Relaxed crystal structures

As (Im-3m), relaxed in r2SCAN:
{"group": "Im-3m", "cell": {"a": 3.35}, "sites": [["As", "2a", 0, 0, 0]]}

La2Pd12As7 (P-3), relaxed in r2SCAN:
{"group": "P-3", "cell": {"a": 10.026, "c": 4.197}, "sites": [["La", "2d", "1/3", "2/3", 0.2534], ["Pd", "6g", 0.057, 0.4346, 0.7514], ["Pd", "6g", 0.1109, 0.2501, 0.2774], ["As", "1a", 0, 0, 0], ["As", "6g", 0.1121, 0.7053, 0.7556]]}

Pr2Pd12As7 (P-3), relaxed in r2SCAN:
{"group": "P-3", "cell": {"a": 10.021, "c": 4.158}, "sites": [["Pr", "2d", "1/3", "2/3", 0.2522], ["Pd", "6g", 0.0572, 0.4349, 0.7517], ["Pd", "6g", 0.1102, 0.2509, 0.2739], ["As", "1a", 0, 0, 0], ["As", "6g", 0.1147, 0.7057, 0.7543]]}

YRh3As2 (Pmmn), relaxed in r2SCAN:
{"group": "Pmmn", "origin": 2, "cell": {"a": 11.456, "b": 3.986, "c": 13.137}, "sites": [["Y", "2a", 0.25, 0.25, 0.4777], ["Y", "4f", 0.4354, 0.25, 0.2066], ["Rh", "2b", 0.25, 0.75, 0.3006], ["Rh", "2a", 0.25, 0.25, 0.0204], ["Rh", "4f", 0.5478, 0.25, 0.4316], ["Rh", "4f", 0.3754, 0.25, 0.7082], ["Rh", "4f", 0.5834, 0.25, 0.9923], ["Rh", "2b", 0.25, 0.75, 0.8325], ["As", "2b", 0.25, 0.75, 0.1229], ["As", "4f", 0.565, 0.25, 0.6183], ["As", "2b", 0.25, 0.75, 0.648], ["As", "4f", 0.4018, 0.25, 0.8909]]}

LaRh6SiAs3 (P-6m2), relaxed in r2SCAN:
{"group": "P-6m2", "cell": {"a": 7.167, "c": 3.852}, "sites": [["La", "1a", 0, 0, 0], ["Rh", "3j", 0.5315, 0.4685, 0], ["Rh", "3k", 0.2036, 0.7964, 0.5], ["Si", "1c", "1/3", "2/3", 0], ["As", "3k", 0.8069, 0.1931, 0.5]]}

Sm3Rh4As4 (Immm), relaxed in r2SCAN:
{"group": "Immm", "cell": {"a": 4.005, "b": 4.206, "c": 25.015}, "sites": [["Sm", "2a", 0, 0, 0], ["Sm", "4j", 0.5, 0, 0.3537], ["Rh", "4i", 0, 0, 0.2492], ["Rh", "4j", 0.5, 0, 0.0963], ["As", "4i", 0, 0, 0.4483], ["As", "4j", 0.5, 0, 0.1924]]}

Rh2As (Pnma), relaxed in PBEsol:
{"group": "Pnma", "cell": {"a": 5.783, "b": 3.937, "c": 7.398}, "sites": [["Rh", "4c", 0.8523, 0.25, 0.0711], ["Rh", "4c", 0.9674, 0.25, 0.6779], ["As", "4c", 0.2651, 0.25, 0.1134]]}

Rh2As (Fm-3m), relaxed in PBEsol:
{"group": "Fm-3m", "cell": {"a": 5.664}, "sites": [["As", "4a", 0, 0, 0], ["Rh", "8c", 0.25, 0.25, 0.25]]}
